Relaxed structures from a DFT study of Li on Be's site in BeO (P63mc)

They can include metastable forms and reference structures, such as a clean host or a free molecule. Learned potentials proposed many of the starting structures, and made any amorphous part.

A periodic cell (Be149LiO150, charge +1, net moment 2 μB), relaxed in HSEsol:
300
Lattice="13.3585 0 0 -6.6792 11.5688 0 0 0 13.0094" pbc="T T T"
Be -0.001 1.54 0.003
Be 2.667 1.539 0.004
Be 5.342 1.522 0.012
Be 8.016 1.522 0.012
Be 10.69 1.539 0.004
Be -1.332 3.856 0.004
Be 1.33 3.856 0.004
Be 3.988 3.861 0.014
Be 6.679 3.851 0.026
Be 9.369 3.861 0.014
Be -2.663 6.173 0.005
Be -0.001 6.171 0.003
Be 2.662 6.173 0.004
Be 5.324 6.179 0.016
Be 8.033 6.178 0.016
Be -4.002 8.487 0.004
Be -1.334 8.484 0.002
Be 1.333 8.484 0.002
Be 4.001 8.487 0.004
Be 6.679 8.488 0.005
Be -5.344 10.797 0.002
Be -2.672 10.794 0.003
Be -0.001 10.791 0.003
Be 2.671 10.794 0.003
Be 5.343 10.797 0.002
O -0.001 1.541 1.639
O 2.671 1.542 1.639
O 5.343 1.544 1.642
O 8.014 1.544 1.642
O 10.687 1.542 1.639
O -1.336 3.856 1.639
O 1.335 3.856 1.639
O 4.007 3.855 1.642
O 6.679 3.856 1.646
O 9.35 3.855 1.642
O -2.671 6.17 1.638
O -0.001 6.171 1.638
O 2.67 6.17 1.638
O 5.343 6.169 1.642
O 8.014 6.169 1.642
O -4.007 8.484 1.637
O -1.336 8.484 1.638
O 1.335 8.484 1.638
O 4.006 8.484 1.637
O 6.679 8.484 1.637
O -5.344 10.797 1.638
O -2.672 10.798 1.638
O -0.001 10.799 1.639
O 2.671 10.798 1.638
O 5.343 10.797 1.638
Be 1.334 0.771 2.169
Be 4.003 0.769 2.172
Be 6.679 0.768 2.174
Be 9.354 0.769 2.172
Be 12.023 0.771 2.169
Be -0.001 3.083 2.169
Be 2.666 3.082 2.171
Be 5.34 3.083 2.179
Be 8.017 3.083 2.179
Be 10.692 3.082 2.171
Be -1.334 5.398 2.169
Be 1.332 5.398 2.169
Be 4 5.399 2.169
Be 6.679 5.399 2.176
Be 9.358 5.399 2.169
Be -2.669 7.714 2.168
Be -0.001 7.713 2.169
Be 2.668 7.714 2.168
Be 5.341 7.719 2.166
Be 8.016 7.719 2.166
Be -4.008 10.028 2.168
Be -1.336 10.026 2.17
Be 1.335 10.026 2.17
Be 4.006 10.028 2.168
Be 6.679 10.03 2.167
O 1.335 0.771 3.806
O 4.007 0.773 3.807
O 6.679 0.773 3.808
O 9.35 0.773 3.807
O 12.022 0.771 3.806
O -0.001 3.084 3.805
O 2.67 3.085 3.805
O 5.346 3.089 3.818
O 8.012 3.089 3.818
O 10.687 3.085 3.805
O -1.335 5.4 3.806
O 1.334 5.4 3.806
O 4.002 5.4 3.802
O 6.679 5.398 3.817
O 9.355 5.4 3.802
O -2.671 7.714 3.806
O -0.001 7.714 3.806
O 2.67 7.714 3.805
O 5.341 7.717 3.801
O 8.016 7.717 3.801
O -4.008 10.028 3.805
O -1.336 10.028 3.807
O 1.335 10.028 3.807
O 4.006 10.028 3.805
O 6.679 10.028 3.805
Be -0.001 1.543 4.336
Be 2.67 1.542 4.337
Be 5.342 1.539 4.339
Be 8.015 1.539 4.339
Be 10.688 1.542 4.337
Be -1.334 3.857 4.334
Be 1.332 3.857 4.334
Be 3.999 3.857 4.335
Be 6.679 3.853 4.348
Be 9.358 3.857 4.335
Be -2.666 6.173 4.333
Be -0.001 6.172 4.335
Be 2.664 6.173 4.333
Be 5.33 6.177 4.314
Be 8.027 6.177 4.314
Be -4.003 8.489 4.329
Be -1.334 8.486 4.335
Be 1.333 8.486 4.335
Be 4.001 8.489 4.329
Be 6.679 8.489 4.326
Be -5.343 10.8 4.334
Be -2.671 10.798 4.335
Be -0.001 10.798 4.338
Be 2.67 10.798 4.335
Be 5.342 10.8 4.334
O -0.001 1.542 5.974
O 2.669 1.543 5.976
O 5.341 1.539 5.972
O 8.016 1.539 5.972
O 10.688 1.543 5.976
O -1.332 3.858 5.971
O 1.331 3.858 5.971
O 3.994 3.864 5.968
O 6.679 3.87 6.031
O 9.364 3.864 5.968
O -2.668 6.173 5.974
O -0.001 6.173 5.974
O 2.667 6.173 5.974
O 5.329 6.182 5.954
O 8.028 6.182 5.954
O -4.005 8.486 5.971
O -1.336 8.485 5.975
O 1.334 8.486 5.975
O 4.004 8.486 5.971
O 6.679 8.484 5.969
O -5.344 10.796 5.974
O -2.673 10.796 5.973
O -0.001 10.799 5.977
O 2.672 10.796 5.973
O 5.343 10.796 5.974
Be 6.679 5.439 6.394
Be 1.333 0.771 6.503
Be 4.002 0.767 6.505
Be 6.679 0.773 6.506
Be 9.355 0.767 6.505
Be 12.024 0.771 6.503
Be -0.001 3.084 6.502
Be 2.658 3.084 6.503
Be 5.306 3.072 6.519
Be 8.052 3.072 6.519
Be 10.699 3.084 6.503
Be -1.331 5.398 6.501
Be 1.33 5.398 6.501
Be 3.993 5.398 6.493
Be 9.364 5.398 6.493
Be -2.666 7.715 6.5
Be -0.001 7.714 6.502
Be 2.665 7.715 6.5
Be 5.336 7.726 6.478
Be 8.021 7.726 6.478
Be -4.007 10.03 6.499
Be -1.336 10.028 6.503
Be 1.334 10.028 6.503
Be 4.006 10.03 6.499
Be 6.679 10.031 6.498
O 3.988 0.747 8.144
O 9.369 0.747 8.144
O 1.33 0.764 8.143
O 6.679 0.778 8.147
O 12.027 0.764 8.143
O 5.205 3.026 8.123
O 8.153 3.026 8.123
O -0.001 3.082 8.142
O 2.633 3.082 8.144
O 10.724 3.082 8.144
O -1.332 5.399 8.143
O 1.33 5.399 8.143
O 4 5.399 8.144
O 9.357 5.399 8.144
O 6.679 5.673 8.069
O -2.67 7.711 8.144
O -0.001 7.713 8.143
O 2.669 7.711 8.144
O 5.343 7.721 8.134
O 8.013 7.72 8.133
O -4.013 10.017 8.141
O -1.336 10.025 8.144
O 1.335 10.025 8.144
O 4.011 10.018 8.141
O 6.679 10.022 8.142
Li 6.679 3.826 8.532
Be -0.001 1.54 8.672
Be 2.661 1.536 8.669
Be 5.319 1.531 8.664
Be 8.038 1.531 8.664
Be 10.697 1.536 8.669
Be 3.965 3.833 8.667
Be 9.392 3.833 8.667
Be -1.321 3.855 8.674
Be 1.32 3.855 8.674
Be -2.651 6.17 8.673
Be -0.001 6.173 8.673
Be 2.65 6.17 8.673
Be 5.249 6.213 8.705
Be 8.108 6.212 8.706
Be -3.98 8.496 8.679
Be -1.33 8.486 8.673
Be 1.328 8.486 8.673
Be 3.978 8.496 8.679
Be 6.678 8.5 8.678
Be -5.345 10.798 8.673
Be -2.673 10.789 8.674
Be -0.001 10.8 8.671
Be 2.671 10.789 8.674
Be 5.343 10.798 8.673
O -0.001 1.54 10.312
O 2.668 1.539 10.313
O 5.337 1.537 10.316
O 8.021 1.537 10.316
O 10.689 1.539 10.313
O -1.331 3.857 10.315
O 1.33 3.857 10.315
O 3.995 3.853 10.319
O 9.362 3.853 10.319
O -2.671 6.168 10.312
O -0.001 6.171 10.312
O 2.67 6.168 10.312
O 5.338 6.168 10.314
O 8.019 6.168 10.314
O -4.007 8.48 10.31
O -1.336 8.482 10.311
O 1.335 8.482 10.311
O 4.006 8.481 10.31
O 6.679 8.478 10.311
O -5.344 10.793 10.311
O -2.674 10.791 10.313
O -0.001 10.798 10.312
O 2.673 10.791 10.313
O 5.343 10.793 10.311
O 6.679 3.853 10.551
Be 1.332 0.769 10.843
Be 3.995 0.757 10.843
Be 6.679 0.763 10.843
Be 9.362 0.757 10.843
Be 12.025 0.769 10.843
Be -0.001 3.082 10.845
Be 2.65 3.078 10.845
Be 10.708 3.078 10.845
Be -1.33 5.397 10.845
Be 1.329 5.397 10.845
Be -2.665 7.712 10.845
Be -0.001 7.712 10.843
Be 2.664 7.712 10.845
Be -4.009 10.028 10.845
Be -1.335 10.024 10.843
Be 1.334 10.024 10.843
Be 4.007 10.028 10.845
Be 6.679 10.031 10.844
Be 5.256 3.033 10.868
Be 8.101 3.033 10.868
Be 3.987 5.392 10.855
Be 9.371 5.392 10.855
Be 6.679 5.489 10.882
Be 5.335 7.731 10.852
Be 8.022 7.731 10.852
O 1.335 0.769 12.48
O 4.006 0.769 12.481
O 6.679 0.77 12.482
O 9.351 0.769 12.481
O 12.022 0.769 12.48
O -0.001 3.083 12.482
O 2.669 3.084 12.482
O 5.34 3.083 12.493
O 8.017 3.083 12.493
O 10.688 3.084 12.482
O -1.336 5.398 12.481
O 1.334 5.398 12.481
O 4.005 5.398 12.484
O 6.679 5.402 12.493
O 9.352 5.398 12.484
O -2.672 7.712 12.48
O -0.001 7.712 12.48
O 2.67 7.712 12.48
O 5.342 7.71 12.48
O 8.015 7.71 12.48
O -4.009 10.024 12.479
O -1.336 10.026 12.48
O 1.335 10.026 12.48
O 4.007 10.024 12.479
O 6.679 10.023 12.479

A periodic cell (Be149LiO150, net moment 1 μB), relaxed in HSEsol:
300
Lattice="13.3585 0 0 -6.6792 11.5688 0 0 0 13.0094" pbc="T T T"
Be -0.001 1.542 0.001
Be 2.668 1.541 0.002
Be 5.342 1.527 0.008
Be 8.015 1.527 0.008
Be 10.689 1.541 0.002
Be -1.334 3.857 0.001
Be 1.332 3.857 0.001
Be 3.993 3.864 0.008
Be 6.679 3.856 0.019
Be 9.364 3.864 0.008
Be -2.668 6.173 0.001
Be -0.001 6.171 0.001
Be 2.667 6.173 0.001
Be 5.329 6.179 0.008
Be 8.028 6.179 0.008
Be -4.006 8.486 0.001
Be -1.336 8.483 0.001
Be 1.334 8.483 0.001
Be 4.005 8.486 0.001
Be 6.679 8.487 0.002
Be -5.345 10.798 0.001
Be -2.673 10.795 0.001
Be -0.001 10.792 0.001
Be 2.672 10.795 0.001
Be 5.343 10.798 0.001
O -0.001 1.542 1.638
O 2.671 1.542 1.638
O 5.343 1.544 1.64
O 8.014 1.544 1.64
O 10.687 1.542 1.638
O -1.337 3.857 1.638
O 1.335 3.857 1.638
O 4.008 3.856 1.64
O 6.679 3.856 1.641
O 9.349 3.856 1.64
O -2.672 6.17 1.637
O -0.001 6.17 1.638
O 2.671 6.17 1.637
O 5.344 6.17 1.64
O 8.014 6.17 1.64
O -4.008 8.484 1.638
O -1.336 8.484 1.638
O 1.335 8.484 1.638
O 4.007 8.484 1.638
O 6.679 8.484 1.638
O -5.344 10.798 1.638
O -2.672 10.798 1.638
O -0.001 10.797 1.637
O 2.671 10.798 1.638
O 5.343 10.798 1.638
Be 1.334 0.771 2.17
Be 4.004 0.77 2.17
Be 6.679 0.769 2.172
Be 9.353 0.77 2.17
Be 12.023 0.771 2.17
Be -0.001 3.085 2.169
Be 2.668 3.084 2.17
Be 5.342 3.085 2.18
Be 8.015 3.085 2.18
Be 10.689 3.084 2.17
Be -1.336 5.399 2.169
Be 1.334 5.399 2.169
Be 4.005 5.4 2.172
Be 6.679 5.399 2.18
Be 9.352 5.4 2.172
Be -2.672 7.713 2.169
Be -0.001 7.713 2.169
Be 2.67 7.713 2.169
Be 5.343 7.716 2.17
Be 8.014 7.716 2.17
Be -4.009 10.027 2.169
Be -1.337 10.026 2.169
Be 1.335 10.026 2.169
Be 4.007 10.027 2.169
Be 6.679 10.027 2.17
O 1.335 0.771 3.806
O 4.005 0.771 3.804
O 6.679 0.77 3.803
O 9.352 0.771 3.804
O 12.022 0.771 3.806
O -0.001 3.085 3.804
O 2.67 3.084 3.804
O 5.345 3.087 3.815
O 8.012 3.087 3.815
O 10.687 3.084 3.804
O -1.336 5.399 3.805
O 1.335 5.399 3.805
O 4.005 5.4 3.803
O 6.679 5.396 3.815
O 9.352 5.4 3.803
O -2.672 7.713 3.805
O -0.001 7.713 3.805
O 2.671 7.713 3.805
O 5.343 7.714 3.804
O 8.014 7.714 3.804
O -4.009 10.027 3.804
O -1.336 10.026 3.805
O 1.335 10.026 3.805
O 4.007 10.027 3.804
O 6.679 10.027 3.806
Be -0.001 1.543 4.337
Be 2.671 1.542 4.338
Be 5.342 1.539 4.339
Be 8.015 1.539 4.339
Be 10.686 1.542 4.338
Be -1.336 3.857 4.336
Be 1.334 3.857 4.336
Be 4.004 3.858 4.339
Be 9.353 3.858 4.339
Be -2.671 6.171 4.338
Be -0.001 6.17 4.337
Be 2.67 6.171 4.338
Be 5.34 6.172 4.339
Be 8.017 6.172 4.339
Be -4.007 8.485 4.336
Be -1.336 8.484 4.337
Be 1.335 8.484 4.337
Be 4.006 8.485 4.336
Be 6.679 8.484 4.338
Be -5.344 10.798 4.337
Be -2.673 10.797 4.336
Be -0.001 10.796 4.338
Be 2.671 10.797 4.336
Be 5.343 10.798 4.337
Be 6.679 3.856 4.37
O -0.001 1.543 5.974
O 2.67 1.542 5.974
O 5.34 1.53 5.966
O 8.017 1.53 5.966
O 10.688 1.542 5.974
O -1.332 3.858 5.971
O 1.331 3.858 5.971
O 3.994 3.861 5.966
O 6.679 3.856 6.022
O 9.363 3.861 5.966
O -2.669 6.172 5.974
O -0.001 6.171 5.973
O 2.668 6.172 5.974
O 5.333 6.179 5.966
O 8.024 6.179 5.966
O -4.005 8.487 5.971
O -1.336 8.483 5.973
O 1.334 8.483 5.973
O 4.003 8.487 5.971
O 6.679 8.486 5.974
O -5.344 10.798 5.974
O -2.673 10.793 5.971
O -0.001 10.794 5.974
O 2.672 10.793 5.971
O 5.343 10.798 5.974
Be 1.334 0.771 6.504
Be 4.004 0.765 6.506
Be 6.679 0.77 6.504
Be 9.353 0.765 6.506
Be 12.023 0.771 6.504
Be -0.001 3.086 6.504
Be 2.664 3.086 6.506
Be 5.314 3.069 6.521
Be 8.043 3.069 6.521
Be 10.693 3.086 6.506
Be -1.335 5.4 6.504
Be 1.334 5.4 6.504
Be 4.006 5.399 6.504
Be 6.679 5.432 6.521
Be 9.351 5.399 6.504
Be -2.671 7.713 6.504
Be -0.001 7.713 6.503
Be 2.67 7.713 6.504
Be 5.338 7.718 6.506
Be 8.019 7.718 6.506
Be -4.008 10.026 6.504
Be -1.337 10.025 6.504
Be 1.335 10.025 6.504
Be 4.006 10.026 6.504
Be 6.679 10.027 6.504
O 3.987 0.74 8.143
O 9.37 0.74 8.143
O 1.33 0.768 8.143
O 6.679 0.768 8.143
O 12.027 0.768 8.143
O 5.2 3.003 8.117
O 8.157 3.003 8.117
O -0.001 3.085 8.142
O 2.634 3.083 8.143
O 10.723 3.083 8.143
O -1.334 5.401 8.143
O 1.332 5.401 8.143
O 4.004 5.4 8.143
O 9.353 5.4 8.143
O 6.679 5.564 8.117
O -2.669 7.714 8.143
O -0.001 7.713 8.142
O 2.667 7.714 8.143
O 5.326 7.745 8.143
O 8.031 7.745 8.143
O -4.008 10.026 8.142
O -1.336 10.023 8.143
O 1.335 10.023 8.143
O 4.007 10.026 8.142
O 6.679 10.032 8.143
Li 6.679 3.856 8.45
Be -0.001 1.543 8.67
Be 2.665 1.539 8.666
Be 5.318 1.531 8.657
Be 8.039 1.531 8.657
Be 10.692 1.539 8.666
Be 3.984 3.841 8.657
Be 9.373 3.841 8.657
Be -1.326 3.858 8.671
Be 1.325 3.858 8.671
Be -2.673 6.17 8.668
Be -0.001 6.172 8.671
Be 2.672 6.17 8.668
Be 5.345 6.197 8.657
Be 8.012 6.197 8.657
Be -4.002 8.492 8.671
Be -1.335 8.483 8.671
Be 1.333 8.483 8.671
Be 4 8.492 8.671
Be 6.679 8.491 8.666
Be -5.344 10.798 8.67
Be -2.676 10.788 8.671
Be -0.001 10.798 8.668
Be 2.675 10.788 8.671
Be 5.343 10.798 8.67
O -0.001 1.543 10.312
O 2.669 1.542 10.312
O 5.337 1.535 10.316
O 8.02 1.535 10.316
O 10.688 1.542 10.312
O -1.332 3.859 10.314
O 1.33 3.859 10.314
O 3.997 3.855 10.316
O 9.36 3.855 10.316
O -2.671 6.171 10.312
O -0.001 6.172 10.312
O 2.67 6.171 10.312
O 5.339 6.179 10.316
O 8.018 6.179 10.316
O -4.004 8.487 10.314
O -1.335 8.483 10.312
O 1.334 8.483 10.312
O 4.002 8.487 10.314
O 6.679 8.486 10.312
O -5.344 10.797 10.312
O -2.673 10.792 10.314
O -0.001 10.796 10.312
O 2.672 10.792 10.314
O 5.342 10.797 10.312
O 6.679 3.856 10.545
Be 1.333 0.77 10.84
Be 3.998 0.759 10.839
Be 6.679 0.765 10.839
Be 9.359 0.759 10.839
Be 12.024 0.77 10.84
Be -0.001 3.085 10.842
Be 2.656 3.084 10.839
Be 10.701 3.084 10.839
Be -1.334 5.401 10.84
Be 1.333 5.401 10.84
Be 4.001 5.402 10.839
Be 9.356 5.402 10.839
Be -2.67 7.714 10.84
Be -0.001 7.713 10.841
Be 2.668 7.714 10.84
Be 5.336 7.726 10.839
Be 8.021 7.726 10.839
Be -4.008 10.026 10.842
Be -1.336 10.024 10.84
Be 1.335 10.024 10.84
Be 4.007 10.026 10.842
Be 6.679 10.029 10.84
Be 5.261 3.038 10.856
Be 8.097 3.038 10.856
Be 6.679 5.494 10.856
O 1.335 0.771 12.48
O 4.006 0.77 12.481
O 6.679 0.77 12.481
O 9.351 0.77 12.481
O 12.022 0.771 12.48
O -0.001 3.084 12.481
O 2.67 3.085 12.481
O 5.34 3.083 12.487
O 8.017 3.083 12.487
O 10.687 3.085 12.481
O -1.336 5.399 12.48
O 1.335 5.399 12.48
O 4.006 5.399 12.481
O 6.679 5.402 12.487
O 9.351 5.399 12.481
O -2.672 7.713 12.48
O -0.001 7.713 12.48
O 2.67 7.713 12.48
O 5.342 7.714 12.481
O 8.015 7.714 12.481
O -4.009 10.027 12.481
O -1.337 10.026 12.48
O 1.335 10.026 12.48
O 4.007 10.027 12.481
O 6.679 10.027 12.48

A periodic cell (Be149LiO150, charge -1), relaxed in HSEsol:
300
Lattice="13.3585 0 0 -6.6792 11.5688 0 0 0 13.0094" pbc="T T T"
Be -0.001 1.542 -0.001
Be 5.34 1.543 0.004
Be 8.016 1.543 0.004
Be -1.338 3.856 -0.001
Be 1.335 3.856 -0.001
Be 4.006 3.854 0.005
Be 9.35 3.854 0.004
Be -0.001 6.17 -0.001
Be 5.344 6.172 0.005
Be 8.012 6.172 0.004
Be -4.01 8.484 -0.001
Be -1.338 8.484 -0.001
Be 1.335 8.484 -0.001
Be 4.007 8.484 -0.001
Be -5.345 10.798 -0.001
Be -2.673 10.798 -0.001
Be 2.671 10.798 -0.001
Be 5.342 10.798 -0.001
O -0.001 1.542 1.639
O 2.669 1.542 1.638
O 5.341 1.539 1.645
O 8.015 1.539 1.645
O 10.687 1.542 1.638
O -1.336 3.857 1.639
O 1.333 3.857 1.639
O 4.002 3.858 1.645
O 6.678 3.856 1.641
O 9.354 3.858 1.645
O -2.671 6.171 1.638
O -0.001 6.171 1.638
O 2.668 6.171 1.638
O 5.339 6.173 1.645
O 8.017 6.173 1.645
O -4.008 8.485 1.639
O -1.337 8.484 1.638
O 1.334 8.484 1.638
O 4.005 8.485 1.639
O 6.678 8.485 1.638
O -5.345 10.798 1.639
O -2.673 10.796 1.639
O -0.001 10.795 1.638
O 2.671 10.796 1.639
O 5.342 10.798 1.639
Be 1.335 0.772 2.169
Be 4.006 0.771 2.17
Be 6.678 0.77 2.17
Be 9.349 0.771 2.17
Be 12.021 0.772 2.169
Be -0.001 3.086 2.168
Be 2.67 3.085 2.17
Be 5.345 3.087 2.17
Be 8.011 3.087 2.17
Be 10.685 3.085 2.17
Be -1.338 5.399 2.168
Be 1.335 5.399 2.168
Be 4.005 5.399 2.17
Be 6.678 5.396 2.17
Be 9.35 5.399 2.17
Be -2.673 7.712 2.168
Be -0.001 7.713 2.168
Be 2.67 7.712 2.168
Be 5.342 7.713 2.17
Be 8.014 7.713 2.17
Be -4.009 10.026 2.168
Be -1.337 10.027 2.168
Be 1.334 10.027 2.168
Be 4.006 10.026 2.168
Be 6.678 10.026 2.169
O 1.334 0.771 3.807
O 4.003 0.769 3.804
O 6.678 0.767 3.802
O 9.353 0.769 3.804
O 12.022 0.771 3.807
O -0.001 3.085 3.805
O 2.667 3.083 3.804
O 5.342 3.086 3.808
O 8.013 3.085 3.808
O 10.689 3.083 3.804
O -1.336 5.399 3.805
O 1.334 5.399 3.805
O 4.003 5.401 3.802
O 6.678 5.399 3.808
O 9.353 5.401 3.802
O -2.672 7.713 3.806
O -0.001 7.713 3.806
O 2.67 7.713 3.805
O 5.342 7.717 3.804
O 8.014 7.717 3.804
O -4.01 10.027 3.805
O -1.337 10.025 3.806
O 1.335 10.025 3.805
O 4.007 10.027 3.805
O 6.678 10.027 3.807
Be -0.001 1.543 4.338
Be 2.671 1.543 4.339
Be 5.343 1.542 4.337
Be 8.013 1.542 4.337
Be 10.684 1.543 4.339
Be -1.338 3.856 4.338
Be 1.335 3.856 4.338
Be 4.006 3.858 4.337
Be 9.35 3.857 4.337
Be -2.674 6.17 4.339
Be -0.001 6.17 4.338
Be 2.671 6.17 4.339
Be 5.341 6.17 4.337
Be 8.015 6.17 4.337
Be -4.009 8.484 4.338
Be -1.338 8.484 4.338
Be 1.335 8.484 4.338
Be 4.007 8.484 4.338
Be 6.678 8.483 4.339
Be -5.345 10.798 4.338
Be -2.673 10.798 4.338
Be -0.001 10.799 4.339
Be 2.671 10.798 4.338
Be 5.342 10.798 4.338
Be 6.678 3.857 4.361
O -0.001 1.543 5.975
O 2.669 1.542 5.975
O 5.34 1.528 5.959
O 8.016 1.528 5.959
O 10.687 1.542 5.975
O -1.333 3.858 5.972
O 1.33 3.858 5.972
O 3.993 3.862 5.959
O 6.678 3.856 5.994
O 9.363 3.862 5.959
O -2.668 6.173 5.974
O -0.001 6.172 5.974
O 2.666 6.173 5.974
O 5.33 6.179 5.959
O 8.026 6.179 5.959
O -4.005 8.487 5.972
O -1.336 8.483 5.974
O 1.334 8.483 5.974
O 4.003 8.487 5.972
O 6.678 8.485 5.975
O -5.345 10.798 5.975
O -2.674 10.793 5.972
O -0.001 10.792 5.974
O 2.671 10.793 5.972
O 5.342 10.798 5.975
Be 1.336 0.772 6.507
Be 4.009 0.77 6.509
Be 6.678 0.776 6.506
Be 9.347 0.77 6.509
Be 12.02 0.772 6.507
Be -0.001 3.087 6.507
Be 2.67 3.088 6.509
Be 5.326 3.076 6.526
Be 8.03 3.076 6.526
Be 10.685 3.088 6.509
Be -1.338 5.399 6.506
Be 1.335 5.399 6.506
Be 4.01 5.397 6.506
Be 6.678 5.418 6.526
Be 9.346 5.397 6.506
Be -2.673 7.712 6.506
Be -0.001 7.713 6.505
Be 2.671 7.712 6.506
Be 5.339 7.711 6.509
Be 8.017 7.711 6.509
Be -4.007 10.026 6.507
Be -1.337 10.027 6.506
Be 1.334 10.027 6.506
Be 4.005 10.026 6.507
Be 6.678 10.025 6.507
O 3.988 0.742 8.143
O 9.368 0.742 8.143
O 1.33 0.769 8.144
O 6.678 0.768 8.14
O 12.026 0.769 8.144
O 5.206 3.006 8.095
O 8.15 3.006 8.095
O -0.001 3.086 8.144
O 2.635 3.084 8.143
O 10.72 3.084 8.143
O -1.334 5.401 8.144
O 1.332 5.402 8.144
O 4.003 5.401 8.14
O 9.353 5.401 8.14
O 6.678 5.557 8.094
O -2.669 7.714 8.144
O -0.001 7.713 8.143
O 2.667 7.714 8.144
O 5.326 7.744 8.143
O 8.03 7.744 8.143
O -4.009 10.026 8.144
O -1.337 10.023 8.144
O 1.334 10.023 8.144
O 4.006 10.026 8.144
O 6.678 10.032 8.143
Be -0.001 1.543 8.672
Be 2.67 1.543 8.669
Be 10.686 1.542 8.668
Be 5.325 1.551 8.662
Be 8.031 1.551 8.662
Be 4.005 3.837 8.662
Be 9.351 3.837 8.663
Be -1.332 3.857 8.674
Be 1.329 3.857 8.674
Li 6.678 3.857 8.656
Be -2.68 6.166 8.671
Be -0.001 6.171 8.673
Be 2.678 6.166 8.671
Be 5.358 6.181 8.662
Be 7.998 6.181 8.662
Be -4.006 8.489 8.674
Be -1.337 8.484 8.673
Be 1.334 8.484 8.673
Be 4.003 8.489 8.674
Be 6.678 8.484 8.668
Be -5.344 10.797 8.672
Be -2.676 10.793 8.674
Be -0.001 10.806 8.671
Be 2.673 10.793 8.674
Be 5.341 10.797 8.672
O -0.001 1.543 10.313
O 2.669 1.542 10.312
O 5.339 1.539 10.316
O 8.017 1.539 10.316
O 10.687 1.542 10.312
O -1.334 3.858 10.316
O 1.331 3.858 10.316
O 4.001 3.856 10.316
O 9.354 3.856 10.316
O -2.672 6.171 10.313
O -0.001 6.171 10.313
O 2.669 6.171 10.313
O 5.34 6.175 10.316
O 8.016 6.175 10.316
O -4.006 8.486 10.315
O -1.336 8.483 10.313
O 1.334 8.483 10.313
O 4.003 8.486 10.315
O 6.678 8.486 10.312
O -5.345 10.798 10.313
O -2.673 10.794 10.315
O -0.001 10.796 10.313
O 2.671 10.794 10.315
O 5.342 10.798 10.313
O 6.678 3.856 10.464
Be 1.336 0.772 10.839
Be 4.011 0.775 10.838
Be 6.678 0.781 10.835
Be 9.344 0.775 10.838
Be 12.019 0.772 10.839
Be -0.001 3.086 10.842
Be 2.676 3.088 10.838
Be 5.358 3.094 10.85
Be 7.998 3.094 10.85
Be 10.68 3.088 10.838
Be -1.339 5.399 10.84
Be 1.337 5.399 10.84
Be 4.015 5.394 10.835
Be 6.678 5.381 10.85
Be 9.341 5.394 10.835
Be -2.674 7.711 10.84
Be -0.001 7.713 10.84
Be 2.671 7.711 10.84
Be 5.343 7.707 10.838
Be 8.013 7.706 10.838
Be -4.008 10.026 10.842
Be -1.336 10.028 10.84
Be 1.333 10.028 10.84
Be 4.005 10.026 10.842
Be 6.678 10.024 10.839
O 1.334 0.771 12.48
O 4.003 0.768 12.483
O 6.678 0.771 12.484
O 9.352 0.768 12.483
O 12.022 0.771 12.48
O -0.001 3.084 12.482
O 2.666 3.084 12.483
O 5.326 3.076 12.509
O 8.03 3.076 12.509
O 10.69 3.084 12.482
O -1.337 5.399 12.481
O 1.334 5.399 12.481
O 4.006 5.399 12.484
O 6.678 5.417 12.509
O 9.35 5.399 12.484
O -2.672 7.713 12.481
O -0.001 7.713 12.481
O 2.67 7.713 12.481
O 5.341 7.717 12.483
O 8.015 7.717 12.483
O -4.01 10.027 12.482
O -1.337 10.026 12.481
O 1.334 10.026 12.481
O 4.007 10.027 12.482
O 6.678 10.028 12.48
Be 2.671 1.543 13.008
Be 10.685 1.543 13.008
Be 6.678 3.856 12.996
Be -2.676 6.169 13.007
Be 2.673 6.169 13.007
Be 6.678 8.483 13.008
Be -0.001 10.801 13.007
